Relaxed structures from a DFT study of the gas-phase abstraction Ga(CH3)3 + OH → Ga(CH2)(CH3)2 + H2O

They can include metastable forms and fragments. Learned potentials proposed many of the starting structures.

The reactants' complex (3 C, 1 Ga, 10 H and 1 O atoms, doublet), relaxed in ωB97X-D3(BJ):
15
pbc="F F F"
Ga -0.169 -0.154 0.58
C 0.586 -1.889 0.027
H 1.68 -1.914 0.145
H 0.345 -2.118 -1.023
H 0.164 -2.698 0.647
C -1.952 0.578 0.206
H -2.69 0.132 0.893
H -1.964 1.667 0.367
H -2.281 0.367 -0.823
C 0.987 1.207 -1.232
H 1.973 0.745 -1.145
H 0.336 0.91 -2.058
H 0.805 2.157 -0.724
O 0.68 0.716 1.93
H 1.498 0.294 2.21
